Relaxed structures from a DFT study of an adatom of Co on free-standing monolayer phosphorene

They can include metastable forms and reference structures, such as a clean host or a free molecule. Learned potentials proposed many of the starting structures, and made any amorphous part.

A slab (CoP256, charge -1), relaxed in r2SCAN+rVV10:
257
Lattice="26.3023 0 0 0 36.6953 0 0 0 18" pbc="T T F"
P 0 31.563 7.418
P 0 36.315 7.381
P 1.636 34.825 7.454
P 4.937 34.821 7.535
P 21.366 34.821 7.535
P 24.667 34.825 7.454
P 3.287 36.285 7.535
P 23.015 36.285 7.535
P 1.65 2.691 7.64
P 4.926 2.726 7.605
P 8.217 2.728 7.611
P 11.506 2.727 7.619
P 14.796 2.727 7.618
P 18.085 2.728 7.611
P 21.376 2.726 7.605
P 24.653 2.691 7.639
P 3.28 4.189 7.638
P 6.57 4.195 7.641
P 9.862 4.197 7.64
P 13.151 4.195 7.642
P 16.44 4.197 7.64
P 19.732 4.195 7.641
P 23.022 4.189 7.638
P 0 27.093 7.64
P 1.69 30.155 7.56
P 4.921 30.23 7.625
P 8.213 30.221 7.635
P 11.506 30.217 7.641
P 14.797 30.217 7.64
P 18.089 30.221 7.635
P 21.381 30.23 7.625
P 24.613 30.155 7.56
P 3.271 31.701 7.6
P 6.571 31.692 7.612
P 9.861 31.686 7.617
P 13.151 31.685 7.623
P 16.441 31.686 7.618
P 19.731 31.692 7.612
P 23.032 31.701 7.599
P 8.222 34.819 7.577
P 11.509 34.817 7.597
P 14.794 34.817 7.597
P 18.08 34.819 7.577
P 6.582 36.293 7.559
P 9.866 36.287 7.59
P 13.151 36.287 7.598
P 16.436 36.287 7.591
P 19.72 36.293 7.559
P 0 4.152 7.653
P 1.642 7.289 7.692
P 4.931 7.297 7.689
P 8.217 7.306 7.687
P 11.507 7.309 7.687
P 14.796 7.309 7.687
P 18.085 7.306 7.687
P 21.372 7.297 7.689
P 24.66 7.289 7.692
P 0 8.76 7.711
P 3.284 8.762 7.71
P 6.571 8.772 7.708
P 9.861 8.776 7.708
P 13.151 8.778 7.708
P 16.442 8.776 7.708
P 19.731 8.773 7.708
P 23.019 8.762 7.71
P 1.643 11.879 7.733
P 4.93 11.881 7.734
P 8.218 11.884 7.736
P 11.507 11.886 7.736
P 14.796 11.886 7.737
P 18.084 11.884 7.736
P 21.372 11.881 7.734
P 24.659 11.879 7.733
P 0 13.349 7.743
P 3.286 13.35 7.743
P 6.573 13.352 7.745
P 9.862 13.354 7.746
P 13.151 13.355 7.747
P 16.44 13.354 7.746
P 19.729 13.352 7.745
P 23.016 13.35 7.743
P 1.643 16.464 7.748
P 4.931 16.464 7.75
P 24.659 16.464 7.748
P 0 17.934 7.744
P 3.287 17.934 7.745
P 6.575 17.934 7.749
P 19.728 17.934 7.749
P 23.015 17.934 7.746
P 1.644 21.047 7.731
P 4.931 21.047 7.735
P 8.22 21.045 7.739
P 11.507 21.045 7.741
P 14.795 21.045 7.741
P 18.083 21.045 7.739
P 21.371 21.047 7.735
P 24.659 21.047 7.732
P 0 22.517 7.712
P 3.288 22.517 7.716
P 6.576 22.515 7.724
P 9.863 22.514 7.727
P 13.151 22.514 7.729
P 16.439 22.514 7.728
P 19.726 22.515 7.724
P 23.015 22.517 7.716
P 1.647 25.626 7.679
P 4.935 25.623 7.689
P 8.218 25.63 7.697
P 11.507 25.63 7.7
P 14.796 25.63 7.7
P 18.084 25.63 7.697
P 21.368 25.623 7.69
P 24.655 25.626 7.679
P 3.293 27.094 7.655
P 6.573 27.098 7.67
P 9.862 27.098 7.679
P 13.151 27.098 7.681
P 16.44 27.098 7.679
P 19.729 27.098 7.67
P 23.009 27.094 7.655
P 8.219 16.464 7.752
P 11.507 16.464 7.754
P 14.795 16.464 7.754
P 18.084 16.464 7.753
P 21.372 16.464 7.75
P 9.863 17.933 7.752
P 13.151 17.933 7.753
P 16.439 17.933 7.752
P 0 32.432 9.512
P 0 0.232 9.574
P 3.283 0.353 9.648
P 23.02 0.353 9.648
P 4.908 34.025 9.63
P 21.394 34.025 9.63
P 1.449 34.059 9.584
P 24.854 34.059 9.584
P 6.567 0.4 9.656
P 9.858 0.409 9.682
P 13.151 0.411 9.689
P 16.444 0.409 9.682
P 19.735 0.4 9.656
P 1.614 1.787 9.692
P 4.906 1.846 9.673
P 21.397 1.846 9.673
P 24.688 1.787 9.691
P 8.208 1.871 9.686
P 11.504 1.877 9.697
P 14.799 1.877 9.697
P 18.094 1.871 9.686
P 3.289 4.967 9.743
P 6.574 4.979 9.745
P 9.862 4.986 9.743
P 13.151 4.987 9.744
P 16.44 4.986 9.743
P 19.729 4.979 9.745
P 23.014 4.967 9.743
P 0 27.956 9.717
P 3.281 27.953 9.732
P 6.564 27.957 9.746
P 19.738 27.957 9.746
P 23.022 27.953 9.732
P 1.64 29.428 9.69
P 4.92 29.428 9.722
P 8.212 29.422 9.733
P 11.505 29.419 9.74
P 14.798 29.419 9.74
P 18.09 29.422 9.733
P 21.382 29.429 9.722
P 24.663 29.428 9.69
P 9.852 32.538 9.694
P 13.151 32.533 9.702
P 16.45 32.538 9.695
P 3.221 32.621 9.663
P 6.548 32.552 9.684
P 19.754 32.552 9.684
P 23.082 32.621 9.662
P 8.206 34.007 9.671
P 11.504 34 9.689
P 14.798 34 9.689
P 18.096 34.007 9.671
P 0 4.956 9.75
P 1.64 6.432 9.769
P 4.927 6.445 9.767
P 21.375 6.445 9.767
P 24.663 6.432 9.769
P 8.216 6.452 9.765
P 11.506 6.456 9.764
P 14.796 6.456 9.764
P 18.087 6.452 9.765
P 0 9.568 9.808
P 3.286 9.568 9.808
P 6.574 9.573 9.807
P 9.862 9.576 9.807
P 13.151 9.577 9.807
P 16.44 9.576 9.808
P 19.729 9.573 9.807
P 23.016 9.568 9.808
P 1.643 11.039 9.818
P 4.928 11.041 9.818
P 8.217 11.045 9.82
P 11.506 11.046 9.82
P 14.796 11.046 9.82
P 18.086 11.045 9.82
P 21.374 11.041 9.818
P 24.659 11.039 9.818
P 0 14.168 9.836
P 3.286 14.168 9.836
P 6.573 14.168 9.838
P 9.862 14.169 9.84
P 13.151 14.169 9.84
P 16.441 14.169 9.84
P 19.729 14.168 9.838
P 23.016 14.168 9.836
P 1.643 15.639 9.839
P 4.929 15.639 9.84
P 8.217 15.639 9.842
P 11.506 15.639 9.844
P 14.796 15.639 9.844
P 18.085 15.639 9.842
P 21.373 15.639 9.84
P 24.66 15.639 9.839
P 0 18.766 9.832
P 3.285 18.765 9.833
P 6.573 18.764 9.837
P 9.862 18.763 9.84
P 13.151 18.763 9.841
P 16.441 18.763 9.84
P 19.73 18.764 9.837
P 23.017 18.765 9.834
P 1.643 20.237 9.829
P 4.929 20.235 9.831
P 8.218 20.233 9.833
P 11.507 20.233 9.836
P 14.796 20.233 9.836
P 18.084 20.233 9.834
P 21.373 20.235 9.831
P 24.66 20.237 9.829
P 0 23.362 9.796
P 3.284 23.362 9.799
P 6.573 23.356 9.807
P 9.862 23.358 9.81
P 13.151 23.358 9.811
P 16.441 23.358 9.81
P 19.729 23.356 9.807
P 23.019 23.362 9.799
P 1.642 24.835 9.785
P 4.931 24.829 9.791
P 8.217 24.828 9.796
P 11.506 24.827 9.798
P 14.796 24.827 9.798
P 18.085 24.828 9.796
P 21.372 24.829 9.791
P 24.661 24.835 9.785
P 9.858 27.952 9.756
P 13.151 27.951 9.758
P 16.445 27.952 9.756
Co 0 35.169 10.619

A slab (CoP144, charge -2, net moment 1 μB), relaxed in rev-vdW-DF2:
145
Lattice="19.8523 0 0 0 27.2467 0 0 0 18" pbc="T T F"
P 16.363 26.506 6.989
P 18.181 25.175 7.108
P 14.69 25.07 7.341
P 13.137 26.703 7.42
P 11.438 25.27 7.568
P 9.842 26.823 7.632
P 8.169 25.352 7.699
P 11.638 2.745 7.796
P 6.581 22.249 7.819
P 9.886 22.21 7.792
P 13.184 22.228 7.797
P 16.526 22.315 7.839
P 19.85 22.284 7.791
P 4.85 25.445 7.797
P 1.57 25.471 7.795
P 6.554 26.882 7.784
P 8.291 2.736 7.874
P 14.964 2.692 7.866
P 8.222 20.736 7.894
P 11.547 20.721 7.904
P 1.638 20.78 7.9
P 4.918 20.773 7.906
P 14.885 20.798 7.908
P 18.174 20.816 7.875
P 3.278 22.286 7.852
P 3.223 26.98 7.915
P 4.974 2.731 8.006
P 6.63 4.221 8.017
P 9.963 4.216 7.956
P 13.314 4.209 7.97
P 6.602 17.737 8.05
P 13.233 17.755 8.05
P 19.581 26.791 7.979
P 1.642 2.702 8.133
P 3.304 4.197 8.127
P 8.305 7.237 8.128
P 11.618 7.223 8.131
P 1.642 16.255 8.111
P 4.947 16.25 8.109
P 8.263 16.251 8.102
P 11.579 16.264 8.101
P 14.884 16.261 8.105
P 18.187 16.262 8.108
P 3.294 17.744 8.058
P 9.915 17.743 8.051
P 19.842 17.748 8.055
P 16.533 17.753 8.054
P 16.667 4.104 8.164
P 0.024 4.215 8.217
P 1.686 7.211 8.23
P 4.993 7.24 8.155
P 14.928 7.208 8.171
P 18.226 7.187 8.228
P 0.02 8.686 8.243
P 3.328 8.719 8.213
P 6.651 8.729 8.178
P 9.967 8.717 8.168
P 13.276 8.706 8.18
P 16.583 8.69 8.225
P 1.663 11.729 8.215
P 4.977 11.741 8.2
P 8.288 11.747 8.188
P 11.596 11.745 8.188
P 14.902 11.736 8.203
P 18.208 11.728 8.217
P 0.007 13.219 8.198
P 3.314 13.223 8.192
P 6.629 13.234 8.178
P 9.942 13.237 8.173
P 13.251 13.232 8.18
P 16.557 13.223 8.192
P 18.29 2.591 8.393
P 16.698 0.318 8.941
P 18.183 24.808 9.349
P 13.229 0.127 9.588
P 14.819 24.72 9.568
P 9.959 0.303 9.781
P 14.994 1.456 9.75
P 11.681 1.704 9.806
P 19.746 23.259 9.83
P 8.235 24.599 9.842
P 11.515 24.62 9.752
P 6.678 0.336 9.935
P 8.342 1.812 9.939
P 3.247 23.144 9.946
P 6.574 23.124 9.909
P 9.889 23.111 9.869
P 13.213 23.191 9.851
P 16.52 23.335 9.872
P 4.917 24.613 9.907
P 1.602 24.675 9.881
Co 18.496 26.869 9.88
P 18.181 20.139 10.042
P 3.352 0.385 10.086
P 5.049 1.825 10.082
P 13.271 4.839 10.148
P 9.969 4.856 10.134
P 6.591 18.602 10.149
P 13.227 18.621 10.15
P 16.534 18.641 10.143
P 19.824 18.636 10.141
P 1.629 20.121 10.066
P 4.942 20.101 10.074
P 8.245 20.091 10.073
P 11.554 20.095 10.08
P 14.873 20.127 10.076
P 6.668 4.895 10.181
P 11.622 6.34 10.224
P 8.333 6.369 10.225
P 3.281 18.621 10.152
P 9.9 18.598 10.155
P 1.824 1.97 10.268
P 0.072 4.937 10.341
P 3.363 4.927 10.281
P 16.553 4.867 10.284
P 5.026 6.403 10.259
P 14.897 6.36 10.272
P 18.211 6.376 10.347
P 3.342 9.48 10.347
P 6.649 9.479 10.321
P 9.952 9.47 10.312
P 13.251 9.466 10.321
P 4.996 10.976 10.335
P 8.303 10.97 10.323
P 11.602 10.965 10.322
P 14.901 10.963 10.338
P 3.308 14.046 10.306
P 6.622 14.046 10.298
P 19.85 14.05 10.309
P 9.933 14.053 10.294
P 13.237 14.053 10.299
P 16.543 14.053 10.305
P 1.653 15.541 10.265
P 4.963 15.538 10.264
P 8.274 15.543 10.26
P 11.584 15.548 10.259
P 14.889 15.547 10.262
P 18.197 15.545 10.262
P 1.729 6.452 10.361
P 0.02 9.473 10.369
P 16.557 9.469 10.354
P 1.677 10.967 10.352
P 18.212 10.964 10.355
P 18.199 1.866 10.567
P 0.141 0.736 11.011

A slab (CoP256, charge -2, net moment 1 μB), relaxed in r2SCAN+rVV10:
257
Lattice="26.3023 0 0 0 36.6953 0 0 0 18" pbc="T T F"
P 22.839 35.96 7.024
P 24.643 34.634 7.123
P 21.18 34.528 7.337
P 19.63 36.127 7.401
P 17.951 34.707 7.556
P 16.359 36.228 7.598
P 18.145 2.761 7.733
P 11.449 34.8 7.747
P 14.711 34.77 7.671
P 13.095 36.262 7.709
P 21.452 2.713 7.833
P 11.516 2.756 7.829
P 14.819 2.756 7.769
P 9.83 31.648 7.833
P 13.117 31.616 7.807
P 16.402 31.59 7.787
P 19.678 31.618 7.805
P 26.296 31.689 7.81
P 8.165 34.825 7.798
P 1.573 34.928 7.815
P 4.846 34.903 7.849
P 9.822 36.284 7.779
P 8.222 2.758 7.913
P 9.87 4.224 7.929
P 13.168 4.223 7.871
P 16.482 4.215 7.858
P 19.811 4.204 7.91
P 14.752 30.133 7.878
P 18.054 30.128 7.897
P 1.627 30.214 7.912
P 4.893 30.214 7.908
P 8.176 30.194 7.894
P 11.463 30.163 7.881
P 21.375 30.221 7.923
P 24.637 30.237 7.893
P 3.257 31.697 7.869
P 6.541 31.677 7.852
P 23.003 31.715 7.864
P 6.542 36.32 7.853
P 3.22 36.41 7.947
P 4.938 2.755 8.03
P 6.577 4.223 8.013
P 11.536 7.331 8.036
P 14.83 7.319 8.031
P 3.266 27.096 8.029
P 6.554 27.082 8.016
P 9.842 27.07 8.009
P 13.13 27.065 8.015
P 16.42 27.074 8.03
P 19.715 27.093 8.037
P 22.996 27.102 8.041
P 26.284 27.102 8.035
P 26.042 36.225 7.969
P 1.638 2.721 8.149
P 23.139 4.107 8.116
P 3.28 4.199 8.117
P 4.955 7.327 8.112
P 8.243 7.335 8.067
P 18.123 7.302 8.059
P 21.411 7.286 8.115
P 6.597 8.801 8.124
P 9.891 8.8 8.096
P 13.188 8.79 8.086
P 16.482 8.776 8.098
P 19.771 8.763 8.127
P 3.28 22.512 8.147
P 6.568 22.508 8.143
P 9.857 22.507 8.142
P 13.145 22.508 8.146
P 1.622 25.63 8.077
P 4.905 25.622 8.07
P 8.195 25.607 8.062
P 11.485 25.6 8.063
P 14.779 25.602 8.07
P 18.075 25.619 8.08
P 21.36 25.628 8.085
P 24.64 25.636 8.082
P 0.028 4.209 8.192
P 1.672 7.298 8.184
P 24.688 7.271 8.179
P 23.054 8.75 8.177
P 0.018 8.752 8.198
P 3.302 8.784 8.166
P 1.658 11.881 8.203
P 4.951 11.894 8.185
P 8.241 11.9 8.169
P 11.53 11.899 8.161
P 14.817 11.894 8.165
P 18.103 11.887 8.177
P 21.389 11.88 8.195
P 24.674 11.876 8.208
P 0.013 13.348 8.217
P 23.032 13.347 8.215
P 3.299 13.354 8.206
P 6.593 13.366 8.191
P 9.886 13.368 8.185
P 13.175 13.365 8.185
P 16.462 13.359 8.192
P 19.748 13.353 8.204
P 1.648 16.464 8.213
P 4.938 16.466 8.206
P 8.229 16.469 8.202
P 11.517 16.471 8.202
P 14.803 16.471 8.206
P 18.089 16.468 8.211
P 21.375 16.466 8.216
P 24.662 16.464 8.216
P 0.003 17.932 8.21
P 3.292 17.933 8.205
P 6.581 17.935 8.2
P 9.872 17.938 8.199
P 13.16 17.939 8.201
P 16.446 17.938 8.206
P 19.733 17.936 8.21
P 23.019 17.933 8.212
P 1.636 21.044 8.174
P 4.923 21.042 8.17
P 8.213 21.04 8.168
P 11.503 21.04 8.169
P 14.792 21.043 8.174
P 18.079 21.045 8.179
P 21.365 21.046 8.181
P 24.651 21.046 8.178
P 16.434 22.512 8.151
P 19.721 22.515 8.156
P 23.008 22.515 8.156
P 26.294 22.514 8.152
P 24.761 2.624 8.34
P 23.141 0.284 8.972
P 24.651 34.246 9.332
P 19.713 0.166 9.528
P 21.289 34.13 9.538
P 16.451 0.331 9.699
P 21.471 1.469 9.694
P 18.165 1.711 9.716
P 18.017 34.026 9.707
P 13.177 0.375 9.809
P 14.838 1.82 9.81
P 16.407 32.535 9.825
P 19.702 32.617 9.816
P 26.199 32.705 9.811
P 11.482 33.994 9.85
P 14.76 33.994 9.787
P 9.9 0.387 9.884
P 11.546 1.846 9.886
P 9.834 32.533 9.9
P 13.123 32.527 9.865
P 3.227 32.578 9.933
P 6.534 32.556 9.92
P 22.992 32.785 9.852
P 4.889 34.026 9.92
P 8.194 34.005 9.891
P 1.601 34.09 9.866
Co 24.96 36.314 9.856
P 6.632 0.382 9.965
P 8.267 1.853 9.971
P 13.184 4.936 10.007
P 16.469 4.905 10
P 19.753 4.893 10.049
P 8.194 29.446 10.018
P 11.477 29.435 10.013
P 14.762 29.431 10.018
P 18.049 29.442 10.034
P 1.621 29.478 10.034
P 4.911 29.46 10.028
P 21.35 29.48 10.045
P 24.641 29.494 10.017
P 3.329 0.413 10.085
P 5.004 1.842 10.082
P 6.624 4.99 10.125
P 9.904 4.966 10.054
P 8.275 6.448 10.134
P 11.556 6.419 10.093
P 14.837 6.387 10.08
P 18.111 6.368 10.107
P 3.262 28 10.09
P 6.548 27.982 10.078
P 9.832 27.971 10.073
P 13.118 27.963 10.08
P 16.408 27.964 10.097
P 19.714 27.994 10.099
P 23.003 28.018 10.097
P 26.276 28.014 10.091
P 23.022 4.925 10.197
P 3.338 5.006 10.221
P 21.372 6.39 10.176
P 4.986 6.466 10.186
P 16.461 9.547 10.213
P 19.744 9.548 10.237
P 6.608 9.579 10.235
P 9.895 9.568 10.212
P 13.178 9.556 10.204
P 11.54 11.033 10.241
P 14.822 11.023 10.243
P 3.275 23.383 10.222
P 6.561 23.378 10.219
P 9.848 23.374 10.221
P 13.136 23.374 10.226
P 16.428 23.38 10.23
P 19.717 23.383 10.234
P 23.006 23.386 10.231
P 26.291 23.386 10.226
P 8.205 24.847 10.182
P 11.491 24.843 10.185
P 14.779 24.846 10.191
P 1.632 24.856 10.189
P 4.919 24.851 10.185
P 18.072 24.852 10.197
P 21.36 24.855 10.199
P 24.648 24.857 10.194
P 1.807 1.973 10.262
P 0.062 5.006 10.274
P 24.662 6.419 10.263
P 1.706 6.497 10.283
P 0.022 9.569 10.292
P 3.322 9.58 10.268
P 23.031 9.558 10.275
P 1.668 11.042 10.29
P 8.255 11.044 10.25
P 18.101 11.019 10.254
P 21.383 11.024 10.276
P 24.673 11.034 10.294
P 4.965 11.052 10.269
P 0.012 14.17 10.311
P 3.302 14.171 10.303
P 6.593 14.173 10.292
P 9.88 14.172 10.289
P 13.165 14.17 10.29
P 16.45 14.168 10.295
P 19.736 14.167 10.302
P 23.024 14.168 10.31
P 1.656 15.641 10.307
P 4.946 15.641 10.3
P 8.236 15.643 10.297
P 11.523 15.642 10.297
P 14.808 15.64 10.3
P 18.092 15.638 10.305
P 21.379 15.638 10.309
P 24.668 15.639 10.31
P 0 18.775 10.296
P 3.288 18.775 10.292
P 6.577 18.774 10.29
P 9.864 18.775 10.291
P 13.152 18.776 10.294
P 16.439 18.776 10.297
P 19.726 18.776 10.299
P 23.014 18.776 10.299
P 1.644 20.245 10.278
P 4.932 20.244 10.275
P 8.219 20.245 10.275
P 11.507 20.245 10.278
P 14.795 20.247 10.282
P 18.082 20.246 10.285
P 21.37 20.246 10.285
P 24.658 20.246 10.282
P 24.65 1.863 10.475
P 0.121 0.766 10.976
